Relaxed surfaces of Ti3Pd17Au6Mg2 (P4/mmm)

Miller indices refer to the conventional cell with roughly a = 4.0 Å, c = 27.4 Å. A slab's termination, or an adsorbate's site, needn't be the most stable one. Unless it was free, the lattice is the bulk crystal's, which may come from another functional.

A (001) slab (6 Au, 2 Mg, 17 Pd and 3 Ti atoms), relaxed in RPBE with the first 14 atoms held:
28
Lattice="4.0273 0 0 0 4.0273 0 0 0 40.6731" pbc="T T F"
Au 2.014 0 6.132
Au 0 2.014 6.132
Mg 0 0 8.288
Au 2.014 2.014 8.259
Pd 2.014 0 10.297
Pd 0 2.014 10.297
Pd 2.014 2.014 12.181
Ti 0 0 12.294
Pd 2.014 0 14.089
Pd 0 2.014 14.089
Au 0 0 16.187
Pd 2.014 2.014 16.202
Pd 2.014 0 18.279
Pd 0 2.014 18.279
Ti 0 0 20.166
Pd 2.014 2.014 20.166
Pd 2.014 0 22.054
Pd 0 2.014 22.054
Au 0 0 24.14
Pd 2.014 2.014 24.135
Pd 2.014 0 26.235
Pd 0 2.014 26.235
Ti 0 0 28.054
Pd 2.014 2.014 28.145
Pd 2.014 0 30.036
Pd 0 2.014 30.036
Mg 0 0 32.029
Au 2.014 2.014 32.035

A (001) slab with H added as an adsorbate (24 Au, 1 H, 8 Mg, 68 Pd and 12 Ti atoms), relaxed in RPBE with the first 56 atoms held:
113
Lattice="8.0547 0 0 0 8.0547 0 0 0 40.6731" pbc="T T F"
Au 2.014 0 6.132
Au 6.041 0 6.132
Au 0 2.014 6.132
Au 4.027 2.014 6.132
Au 2.014 4.027 6.132
Au 6.041 4.027 6.132
Au 0 6.041 6.132
Au 4.027 6.041 6.132
Mg 0 0 8.288
Mg 4.027 0 8.288
Au 2.014 2.014 8.259
Au 6.041 2.014 8.259
Mg 0 4.027 8.288
Mg 4.027 4.027 8.288
Au 2.014 6.041 8.259
Au 6.041 6.041 8.259
Pd 2.014 0 10.297
Pd 6.041 0 10.297
Pd 0 2.014 10.297
Pd 4.027 2.014 10.297
Pd 2.014 4.027 10.297
Pd 6.041 4.027 10.297
Pd 0 6.041 10.297
Pd 4.027 6.041 10.297
Pd 2.014 2.014 12.181
Pd 6.041 2.014 12.181
Pd 2.014 6.041 12.181
Pd 6.041 6.041 12.181
Ti 0 0 12.294
Ti 4.027 0 12.294
Ti 0 4.027 12.294
Ti 4.027 4.027 12.294
Pd 2.014 0 14.089
Pd 6.041 0 14.089
Pd 0 2.014 14.089
Pd 4.027 2.014 14.089
Pd 2.014 4.027 14.089
Pd 6.041 4.027 14.089
Pd 0 6.041 14.089
Pd 4.027 6.041 14.089
Au 0 0 16.187
Au 4.027 0 16.187
Pd 2.014 2.014 16.202
Pd 6.041 2.014 16.202
Au 0 4.027 16.187
Au 4.027 4.027 16.187
Pd 2.014 6.041 16.202
Pd 6.041 6.041 16.202
Pd 2.014 0 18.279
Pd 6.041 0 18.279
Pd 0 2.014 18.279
Pd 4.027 2.014 18.279
Pd 2.014 4.027 18.279
Pd 6.041 4.027 18.279
Pd 0 6.041 18.279
Pd 4.027 6.041 18.279
Pd 2.013 2.01 20.167
Pd 6.041 2.01 20.167
Ti 0 4.024 20.171
Ti 4.027 4.024 20.171
Pd 2.013 6.037 20.166
Pd 6.041 6.038 20.167
Ti 0 8.051 20.171
Ti 4.027 8.051 20.171
Pd 0 2.006 22.055
Pd 4.026 2.006 22.055
Pd 2.013 4.021 22.055
Pd 6.04 4.021 22.055
Pd 0 6.033 22.055
Pd 4.026 6.033 22.055
Pd 2.013 8.048 22.054
Pd 6.04 8.047 22.056
Pd 2.012 2.001 24.14
Pd 6.04 2.001 24.134
Au -0.001 4.016 24.144
Au 4.025 4.016 24.144
Pd 2.012 6.028 24.141
Pd 6.04 6.028 24.14
Au 0 8.041 24.144
Au 4.025 8.041 24.144
Pd 4.028 1.996 26.237
Pd 8.05 1.996 26.239
Pd 2.011 4.009 26.242
Pd 6.039 4.006 26.24
Pd 4.025 6.023 26.243
Pd 8.052 6.023 26.242
Pd 2.011 8.037 26.243
Pd 6.039 8.04 26.236
Pd 2.012 1.994 28.14
Pd 6.038 1.992 28.14
Ti 0.003 4.014 28.073
Ti 4.02 4.014 28.072
Pd 6.039 6.024 28.14
Ti 0.002 8.032 28.072
Ti 4.021 8.032 28.072
Pd 2.011 6.02 28.154
Pd 6.038 0.004 30.039
Pd 4.049 1.993 30.038
Pd 8.028 1.993 30.036
Pd 2.011 4.003 30.045
Pd 6.038 3.982 30.035
Pd 4.028 6.02 30.043
Pd 8.048 6.02 30.044
Pd 2.011 8.038 30.043
Au 2.011 1.992 32.016
Mg 4.035 3.995 32.047
Mg 8.041 3.995 32.047
Au 2.011 6.021 32.048
Au 6.038 6.019 32.016
Mg 4.036 8.045 32.047
Mg 8.04 8.045 32.047
Au 6.038 1.994 32.168
H 6.045 2.006 33.795

A (001) slab with H added as an adsorbate (24 Au, 1 H, 8 Mg, 68 Pd and 12 Ti atoms), relaxed in RPBE with the first 56 atoms held:
113
Lattice="8.0547 0 0 0 8.0547 0 0 0 40.6731" pbc="T T F"
Mg 0 0 6.139
Mg 4.027 0 6.139
Au 2.014 2.014 6.134
Au 6.041 2.014 6.134
Mg 0 4.027 6.139
Mg 4.027 4.027 6.139
Au 2.014 6.041 6.134
Au 6.041 6.041 6.134
Pd 2.014 0 8.133
Pd 6.041 0 8.133
Pd 0 2.014 8.133
Pd 4.027 2.014 8.133
Pd 2.014 4.027 8.133
Pd 6.041 4.027 8.133
Pd 0 6.041 8.133
Pd 4.027 6.041 8.133
Pd 2.014 2.014 10.021
Pd 6.041 2.014 10.021
Pd 2.014 6.041 10.021
Pd 6.041 6.041 10.021
Ti 0 0 10.134
Ti 4.027 0 10.134
Ti 0 4.027 10.134
Ti 4.027 4.027 10.134
Pd 2.014 0 11.928
Pd 6.041 0 11.928
Pd 0 2.014 11.928
Pd 4.027 2.014 11.928
Pd 2.014 4.027 11.928
Pd 6.041 4.027 11.928
Pd 0 6.041 11.928
Pd 4.027 6.041 11.928
Au 0 0 14.026
Au 4.027 0 14.026
Pd 2.014 2.014 14.041
Pd 6.041 2.014 14.041
Au 0 4.027 14.026
Au 4.027 4.027 14.026
Pd 2.014 6.041 14.041
Pd 6.041 6.041 14.041
Pd 2.014 0 16.119
Pd 6.041 0 16.119
Pd 0 2.014 16.119
Pd 4.027 2.014 16.119
Pd 2.014 4.027 16.119
Pd 6.041 4.027 16.119
Pd 0 6.041 16.119
Pd 4.027 6.041 16.119
Ti 0 0 18.006
Ti 4.027 0 18.006
Pd 2.014 2.014 18.006
Pd 6.041 2.014 18.006
Ti 0 4.027 18.006
Ti 4.027 4.027 18.006
Pd 2.014 6.041 18.006
Pd 6.041 6.041 18.006
Pd 2.014 0 19.898
Pd 6.04 0 19.898
Pd 0 2.014 19.898
Pd 4.027 2.013 19.898
Pd 2.013 4.027 19.898
Pd 6.04 4.026 19.898
Pd 0 6.04 19.898
Pd 4.026 6.04 19.898
Pd 2.014 2.014 21.982
Pd 6.038 2.013 21.983
Au 4.026 4.026 21.993
Au 8.053 4.026 21.991
Pd 2.013 6.038 21.983
Pd 6.039 6.039 21.982
Au 4.026 8.053 21.991
Au 8.053 8.053 21.989
Pd 2.012 0 24.086
Pd 0 2.012 24.086
Pd 4.026 2.011 24.096
Pd 2.011 4.026 24.096
Pd 6.04 4.026 24.092
Pd 4.026 6.04 24.092
Pd 8.052 6.04 24.087
Pd 6.04 8.052 24.087
Ti -0.001 -0.001 25.889
Ti 4.025 4.025 25.896
Ti 8.052 4.022 25.905
Ti 4.022 8.052 25.905
Pd 2.013 2.013 26.001
Pd 6.047 2.01 25.992
Pd 2.01 6.047 25.992
Pd 6.043 6.043 25.995
Pd 4.034 2.011 27.891
Pd 8.051 2.008 27.89
Pd 2.011 4.034 27.891
Pd 6.031 4.021 27.888
Pd 4.021 6.031 27.888
Pd 8.052 6.036 27.891
Pd 2.008 8.051 27.89
Pd 6.036 8.052 27.891
Au 1.99 1.99 29.907
Au 6.063 1.997 29.934
Mg 4.005 4.005 29.898
Mg 8.048 4.01 29.909
Au 6.026 6.026 29.915
Au 1.997 6.063 29.934
Mg 4.01 8.048 29.909
Mg 8.04 8.04 29.925
Au 3.992 1.975 32.034
Au 1.975 3.992 32.034
Au 6.002 3.991 32.045
Au 3.991 6.002 32.045
Au 7.999 5.982 32.067
Au 5.982 7.999 32.067
Au 7.958 1.959 32.184
Au 1.959 7.958 32.184
H 0.962 0.962 33.223

A (001) slab with OH added as an adsorbate (24 Au, 1 H, 8 Mg, 1 O, 68 Pd and 12 Ti atoms), relaxed in RPBE with the first 56 atoms held:
114
Lattice="8.0547 0 0 0 8.0547 0 0 0 40.6731" pbc="T T F"
Au 2.014 0 6.132
Au 6.041 0 6.132
Au 0 2.014 6.132
Au 4.027 2.014 6.132
Au 2.014 4.027 6.132
Au 6.041 4.027 6.132
Au 0 6.041 6.132
Au 4.027 6.041 6.132
Mg 0 0 8.288
Mg 4.027 0 8.288
Au 2.014 2.014 8.259
Au 6.041 2.014 8.259
Mg 0 4.027 8.288
Mg 4.027 4.027 8.288
Au 2.014 6.041 8.259
Au 6.041 6.041 8.259
Pd 2.014 0 10.297
Pd 6.041 0 10.297
Pd 0 2.014 10.297
Pd 4.027 2.014 10.297
Pd 2.014 4.027 10.297
Pd 6.041 4.027 10.297
Pd 0 6.041 10.297
Pd 4.027 6.041 10.297
Pd 2.014 2.014 12.181
Pd 6.041 2.014 12.181
Pd 2.014 6.041 12.181
Pd 6.041 6.041 12.181
Ti 0 0 12.294
Ti 4.027 0 12.294
Ti 0 4.027 12.294
Ti 4.027 4.027 12.294
Pd 2.014 0 14.089
Pd 6.041 0 14.089
Pd 0 2.014 14.089
Pd 4.027 2.014 14.089
Pd 2.014 4.027 14.089
Pd 6.041 4.027 14.089
Pd 0 6.041 14.089
Pd 4.027 6.041 14.089
Au 0 0 16.187
Au 4.027 0 16.187
Pd 2.014 2.014 16.202
Pd 6.041 2.014 16.202
Au 0 4.027 16.187
Au 4.027 4.027 16.187
Pd 2.014 6.041 16.202
Pd 6.041 6.041 16.202
Pd 2.014 0 18.279
Pd 6.041 0 18.279
Pd 0 2.014 18.279
Pd 4.027 2.014 18.279
Pd 2.014 4.027 18.279
Pd 6.041 4.027 18.279
Pd 0 6.041 18.279
Pd 4.027 6.041 18.279
Ti 4.029 -0.001 20.171
Ti 8.053 -0.001 20.171
Pd 2.014 2.015 20.167
Pd 6.041 2.01 20.168
Ti 0.002 4.027 20.171
Ti 4.026 4.027 20.171
Pd 2.014 6.039 20.167
Pd 6.041 6.043 20.168
Pd 0.001 2.013 22.056
Pd 4.026 2.013 22.056
Pd 2.014 4.026 22.06
Pd 6.041 4.026 22.053
Pd 0.001 6.04 22.056
Pd 4.026 6.04 22.056
Pd 2.014 8.054 22.053
Pd 6.041 8.054 22.06
Pd 2.014 2.01 24.142
Pd 6.041 2.013 24.141
Au 4.034 4.025 24.147
Au 8.048 4.025 24.147
Pd 2.014 6.041 24.142
Pd 6.041 6.038 24.141
Au 0.007 8.053 24.145
Au 4.021 8.053 24.145
Pd 0.002 2.01 26.244
Pd 4.025 2.01 26.244
Pd 2.014 4.024 26.221
Pd 0.002 6.038 26.244
Pd 4.025 6.038 26.244
Pd 6.041 8.051 26.211
Pd 6.041 4.024 26.269
Pd 2.014 8.052 26.27
Pd 6.041 1.943 28.141
Ti 0.011 4.024 28.068
Ti 4.016 4.024 28.068
Pd 6.041 6.104 28.141
Ti 0.009 8.052 28.096
Ti 4.018 8.052 28.096
Pd 2.014 2.054 28.156
Pd 2.014 5.994 28.157
Pd 6.041 4.023 29.865
Pd 2.014 8.051 29.978
Pd 4.029 1.982 30.077
Pd 8.053 1.982 30.077
Pd 2.014 4.024 30.083
Pd 4.029 6.066 30.077
Pd 8.053 6.066 30.077
Pd 6.041 8.051 30.106
Au 6.041 2.384 32.026
Au 6.041 5.665 32.025
Au 2.014 1.79 32.083
Mg 0.223 4.024 32.077
Mg 3.804 4.024 32.077
Au 2.014 6.259 32.083
Mg 4.349 8.052 32.314
Mg 7.733 8.052 32.314
O 6.041 0.005 33.55
H 6.041 0.015 34.522

A (001) slab with OH added as an adsorbate (24 Au, 1 H, 8 Mg, 1 O, 68 Pd and 12 Ti atoms), relaxed in RPBE with the first 56 atoms held:
114
Lattice="8.0547 0 0 0 8.0547 0 0 0 40.6731" pbc="T T F"
Au 2.014 0 6.132
Au 6.041 0 6.132
Au 0 2.014 6.132
Au 4.027 2.014 6.132
Au 2.014 4.027 6.132
Au 6.041 4.027 6.132
Au 0 6.041 6.132
Au 4.027 6.041 6.132
Mg 0 0 8.288
Mg 4.027 0 8.288
Au 2.014 2.014 8.259
Au 6.041 2.014 8.259
Mg 0 4.027 8.288
Mg 4.027 4.027 8.288
Au 2.014 6.041 8.259
Au 6.041 6.041 8.259
Pd 2.014 0 10.297
Pd 6.041 0 10.297
Pd 0 2.014 10.297
Pd 4.027 2.014 10.297
Pd 2.014 4.027 10.297
Pd 6.041 4.027 10.297
Pd 0 6.041 10.297
Pd 4.027 6.041 10.297
Pd 2.014 2.014 12.181
Pd 6.041 2.014 12.181
Pd 2.014 6.041 12.181
Pd 6.041 6.041 12.181
Ti 0 0 12.294
Ti 4.027 0 12.294
Ti 0 4.027 12.294
Ti 4.027 4.027 12.294
Pd 2.014 0 14.089
Pd 6.041 0 14.089
Pd 0 2.014 14.089
Pd 4.027 2.014 14.089
Pd 2.014 4.027 14.089
Pd 6.041 4.027 14.089
Pd 0 6.041 14.089
Pd 4.027 6.041 14.089
Au 0 0 16.187
Au 4.027 0 16.187
Pd 2.014 2.014 16.202
Pd 6.041 2.014 16.202
Au 0 4.027 16.187
Au 4.027 4.027 16.187
Pd 2.014 6.041 16.202
Pd 6.041 6.041 16.202
Pd 2.014 0 18.279
Pd 6.041 0 18.279
Pd 0 2.014 18.279
Pd 4.027 2.014 18.279
Pd 2.014 4.027 18.279
Pd 6.041 4.027 18.279
Pd 0 6.041 18.279
Pd 4.027 6.041 18.279
Pd 2.02 2.01 20.168
Pd 6.048 2.01 20.168
Ti 0.008 4.023 20.172
Ti 4.036 4.024 20.172
Pd 2.021 6.037 20.168
Pd 6.048 6.038 20.168
Ti 0.009 8.051 20.172
Ti 4.036 8.05 20.172
Pd 0.013 2.006 22.058
Pd 4.041 2.006 22.057
Pd 2.03 4.021 22.058
Pd 6.057 4.021 22.057
Pd 0.013 6.033 22.058
Pd 4.041 6.033 22.058
Pd 2.029 8.047 22.057
Pd 6.057 8.047 22.058
Pd 2.039 1.999 24.143
Pd 6.069 2.001 24.145
Au 0.025 4.013 24.148
Au 4.055 4.014 24.149
Pd 2.041 6.028 24.145
Pd 6.068 6.027 24.147
Au 0.027 8.041 24.148
Au 4.053 8.041 24.147
Pd 0.033 1.994 26.248
Pd 4.063 1.994 26.243
Pd 2.049 4.006 26.243
Pd 0.039 6.021 26.246
Pd 2.05 8.032 26.247
Pd 6.077 8.035 26.243
Pd 6.079 4.009 26.255
Pd 4.067 6.022 26.252
Pd 2.042 1.985 28.142
Ti 0.044 4.018 28.087
Ti 4.065 4.007 28.064
Ti 0.036 8.028 28.092
Ti 4.072 8.041 28.083
Pd 6.076 1.98 28.153
Pd 2.052 6.013 28.154
Pd 6.092 6.035 28.158
Pd 4.049 1.991 30.024
Pd 2.054 3.988 30.036
Pd 6.096 4.012 30.026
Pd 4.077 6.026 30.034
Pd 0.055 1.985 30.069
Pd 0.05 6.037 30.068
Pd 2.045 8.045 30.061
Pd 6.114 8.038 30.076
Au 6.012 2.029 32.011
Mg 0.045 3.98 32.045
Mg 4.093 4.058 32.033
Au 2.06 5.991 32.023
Mg 4.09 7.999 32.014
Au 2.194 2.058 32.094
Au 6.121 6.022 32.053
Mg 0.053 0.017 32.272
O 0.749 1.12 33.743
H 1.26 0.813 34.507

A (001) slab (24 Au, 8 Mg, 68 Pd and 12 Ti atoms), relaxed in RPBE with the first 56 atoms held:
112
Lattice="8.0547 0 0 0 8.0547 0 0 0 40.6731" pbc="T T F"
Au 2.014 0 6.132
Au 6.041 0 6.132
Au 0 2.014 6.132
Au 4.027 2.014 6.132
Au 2.014 4.027 6.132
Au 6.041 4.027 6.132
Au 0 6.041 6.132
Au 4.027 6.041 6.132
Mg 0 0 8.288
Mg 4.027 0 8.288
Au 2.014 2.014 8.259
Au 6.041 2.014 8.259
Mg 0 4.027 8.288
Mg 4.027 4.027 8.288
Au 2.014 6.041 8.259
Au 6.041 6.041 8.259
Pd 2.014 0 10.297
Pd 6.041 0 10.297
Pd 0 2.014 10.297
Pd 4.027 2.014 10.297
Pd 2.014 4.027 10.297
Pd 6.041 4.027 10.297
Pd 0 6.041 10.297
Pd 4.027 6.041 10.297
Pd 2.014 2.014 12.181
Pd 6.041 2.014 12.181
Pd 2.014 6.041 12.181
Pd 6.041 6.041 12.181
Ti 0 0 12.294
Ti 4.027 0 12.294
Ti 0 4.027 12.294
Ti 4.027 4.027 12.294
Pd 2.014 0 14.089
Pd 6.041 0 14.089
Pd 0 2.014 14.089
Pd 4.027 2.014 14.089
Pd 2.014 4.027 14.089
Pd 6.041 4.027 14.089
Pd 0 6.041 14.089
Pd 4.027 6.041 14.089
Au 0 0 16.187
Au 4.027 0 16.187
Pd 2.014 2.014 16.202
Pd 6.041 2.014 16.202
Au 0 4.027 16.187
Au 4.027 4.027 16.187
Pd 2.014 6.041 16.202
Pd 6.041 6.041 16.202
Pd 2.014 0 18.279
Pd 6.041 0 18.279
Pd 0 2.014 18.279
Pd 4.027 2.014 18.279
Pd 2.014 4.027 18.279
Pd 6.041 4.027 18.279
Pd 0 6.041 18.279
Pd 4.027 6.041 18.279
Ti 0 0.001 20.177
Ti 4.027 0.001 20.177
Pd 2.014 2.014 20.171
Pd 6.041 2.015 20.171
Ti 0 4.028 20.177
Ti 4.027 4.028 20.177
Pd 2.014 6.043 20.171
Pd 6.041 6.041 20.171
Pd 2.014 0.002 22.065
Pd 6.041 0.002 22.062
Pd 0 2.015 22.064
Pd 4.027 2.015 22.064
Pd 2.014 4.029 22.062
Pd 6.041 4.029 22.065
Pd 0 6.043 22.064
Pd 4.027 6.043 22.064
Au 4.029 0.003 24.158
Au 8.053 0.003 24.158
Pd 2.014 2.018 24.154
Pd 6.041 2.015 24.154
Au 0.002 4.03 24.157
Au 4.026 4.03 24.157
Pd 2.014 6.043 24.154
Pd 6.041 6.046 24.154
Pd 6.041 4.032 26.248
Pd 2.014 0.005 26.256
Pd 6.041 0.005 26.276
Pd 0 2.018 26.262
Pd 4.027 2.018 26.262
Pd 2.014 4.032 26.27
Pd 0 6.046 26.262
Pd 4.027 6.046 26.262
Ti 0.004 0.005 28.084
Ti 4.024 0.005 28.084
Ti 4.029 4.032 28.081
Ti 8.053 4.032 28.081
Pd 2.014 2.009 28.173
Pd 6.041 2.04 28.171
Pd 6.041 6.025 28.171
Pd 2.014 6.056 28.173
Pd 6.041 0.005 30.047
Pd 2.014 0.005 30.081
Pd 0 2.019 30.068
Pd 4.027 2.019 30.068
Pd 2.014 4.033 30.06
Pd 6.041 4.032 30.084
Pd 0 6.047 30.068
Pd 4.027 6.047 30.068
Mg 0.004 0.006 32.064
Mg 4.023 0.006 32.064
Au 2.014 2.029 32.073
Au 6.041 2.009 32.07
Mg 4.031 4.033 32.063
Mg 8.051 4.033 32.063
Au 2.014 6.037 32.073
Au 6.041 6.055 32.069
